Relaxed structures from a DFT study of gaseous TaF5(C2H4); name: (ethylene)pentafluorotantalum

They can include metastable forms and fragments. An ion may have rearranged or come apart. Learned potentials proposed many of the starting structures.

The neutral form of TaF5(C2H4) (2 C, 5 F, 4 H and 1 Ta atoms, singlet), relaxed in ωB97X-D3(BJ):
12
pbc="F F F"
Ta 0.015 0.141 -1.321
F -0.935 1.73 -0.958
F -1.571 -0.822 -1.023
F 1.592 1.017 -0.794
F 0.035 0.336 -3.154
F 0.96 -1.49 -1.281
C 0.333 -0.718 1.358
C -0.365 0.415 1.471
H 1.417 -0.718 1.382
H -0.161 -1.679 1.261
H -1.45 0.414 1.468
H 0.128 1.374 1.59

The cation of TaF5(C2H4) (2 C, 5 F, 4 H and 1 Ta atoms, charge +1, doublet), relaxed in ωB97X-D3(BJ):
12
pbc="F F F"
Ta 0.201 0.026 -2.163
F -0.204 0.026 -0.208
F -1.614 0.013 -2.426
F 1.051 1.621 -1.832
F 0.604 0.042 -3.953
F 1.078 -1.555 -1.843
C 0.091 -0.62 2.333
C -0.451 0.541 1.749
H 1.146 -0.675 2.579
H -0.537 -1.483 2.531
H -1.522 0.634 1.605
H 0.157 1.43 1.627

The anion of TaF5(C2H4) (2 C, 5 F, 4 H and 1 Ta atoms, charge -1, doublet), relaxed in ωB97X-D3(BJ):
12
pbc="F F F"
Ta 0.004 0.09 -1.02
F -0.994 1.773 -1.104
F -1.631 -0.908 -0.876
F 1.638 1.044 -0.688
F 0.013 0.259 -2.942
F 1.003 -1.552 -1.389
C 0.354 -0.706 1.212
C -0.364 0.484 1.315
H 1.432 -0.718 1.326
H -0.15 -1.666 1.237
H -1.443 0.477 1.42
H 0.138 1.424 1.51

The neutral form of TaF4(C2H4) (2 C, 4 F, 4 H and 1 Ta atoms, doublet), relaxed in ωB97X-D3(BJ):
11
pbc="F F F"
Ta -0.358 -0.095 -1.063
F -0.884 -1.836 -0.569
F -2.098 0.607 -1.041
F 0.274 -0.722 -2.719
F 0.477 1.572 -1.341
C 0.98 -0.221 0.752
C -0.193 0.364 1.288
H 1.179 -1.27 0.949
H 1.846 0.411 0.576
H -0.277 1.439 1.398
H -0.947 -0.248 1.771

The cation of TaF4(C2H4) (2 C, 4 F, 4 H and 1 Ta atoms, charge +1, singlet), relaxed in ωB97X-D3(BJ):
11
pbc="F F F"
Ta -0.182 -0.247 -1.344
F 0.456 -1.896 -0.905
F -1.946 0.049 -1.004
F -0.293 -0.48 -3.141
F 0.954 1.182 -1.378
C 0.718 -0.155 1.282
C -0.393 0.6 1.253
H 0.697 -1.178 1.644
H 1.689 0.257 1.017
H -0.354 1.652 0.976
H -1.347 0.216 1.6

The anion of TaF4(C2H4) (2 C, 4 F, 4 H and 1 Ta atoms, charge -1, singlet), relaxed in ωB97X-D3(BJ):
11
pbc="F F F"
Ta -0.735 -0.514 0.49
F -0.987 0.721 1.931
F -0.844 -2.002 -0.709
F -0.11 -1.801 1.851
F -2.581 -0.08 -0.055
C 1.231 0.132 -0.068
C 0.184 0.857 -0.876
H 1.864 -0.579 -0.598
H 1.795 0.717 0.657
H 0.056 1.922 -0.683
H 0.127 0.627 -1.94
